Relaxed crystal structures

ThHf2O6 (P321), relaxed in r2SCAN+rVV10:
{"group": "P321", "cell": {"a": 5.555, "c": 4.021}, "sites": [["Th", "1a", 0, 0, 0], ["Hf", "2d", "1/3", "2/3", 0.6748], ["O", "3e", 0.5883, 0, 0], ["O", "3f", 0.2929, 0, 0.5]]}

ThO2 (P-62m), relaxed in r2SCAN+rVV10:
{"group": "P-62m", "cell": {"a": 6.163, "c": 3.661}, "sites": [["Th", "1a", 0, 0, 0], ["Th", "2d", "1/3", "2/3", 0.5], ["O", "3f", 0.4069, 0, 0], ["O", "3g", 0.7398, 0, 0.5]]}

Hg2ThF6 (Ibam), relaxed in r2SCAN+rVV10:
{"group": "Ibam", "cell": {"a": 10.116, "b": 7.484, "c": 7.967}, "sites": [["Th", "4a", 0, 0, 0.25], ["Hg", "8f", 0.3727, 0, 0.25], ["F", "8j", 0.9435, 0.1621, 0], ["F", "16k", 0.185, 0.145, 0.1626]]}

Au2ThF6 (Ibam), relaxed in r2SCAN+rVV10:
{"group": "Ibam", "cell": {"a": 15.019, "b": 5.624, "c": 7.801}, "sites": [["Th", "4a", 0, 0, 0.25], ["Au", "8e", 0.25, 0.25, 0.25], ["F", "8j", 0.9559, 0.1963, 0], ["F", "16k", 0.1198, 0.2401, 0.1797]]}

Au2ThCl6 (Ibam), relaxed in r2SCAN+rVV10:
{"group": "Ibam", "cell": {"a": 16.503, "b": 6.42, "c": 9.496}, "sites": [["Th", "4a", 0, 0, 0.25], ["Au", "8e", 0.25, 0.25, 0.25], ["Cl", "8j", 0.9429, 0.2056, 0], ["Cl", "16k", 0.1206, 0.2722, 0.1666]]}

Pt2ThO6 (P21/m), relaxed in r2SCAN+rVV10:
{"group": "P2_1/m", "cell": {"a": 6.051, "b": 7.378, "c": 5.318, "beta": 105.87}, "sites": [["Th", "2e", 0.1524, 0.25, 0.4988], ["Pt", "2a", 0, 0, 0], ["Pt", "2b", 0.5, 0, 0], ["O", "2e", 0.9714, 0.25, 0.8394], ["O", "2e", 0.47, 0.25, 0.8427], ["O", "4f", 0.3089, 0.0567, 0.2453], ["O", "4f", 0.8147, 0.0459, 0.2575]]}

ThGe2O6 (C2/m), relaxed in r2SCAN+rVV10:
{"group": "C2/m", "cell": {"a": 9.473, "b": 3.796, "c": 7.001, "beta": 118.72}, "sites": [["Th", "2a", 0, 0, 0], ["Ge", "4i", 0.8281, 0, 0.4125], ["O", "4i", 0.979, 0, 0.3178], ["O", "4i", 0.6619, 0, 0.1318], ["O", "4i", 0.2885, 0, 0.4242]]}

Li2ThF6 (P321), relaxed in r2SCAN+rVV10:
{"group": "P321", "cell": {"a": 5.347, "c": 3.962}, "sites": [["Th", "1a", 0, 0, 0], ["Li", "2d", "1/3", "2/3", 0.667], ["F", "3e", 0.5811, 0, 0], ["F", "3f", 0.2775, 0, 0.5]]}
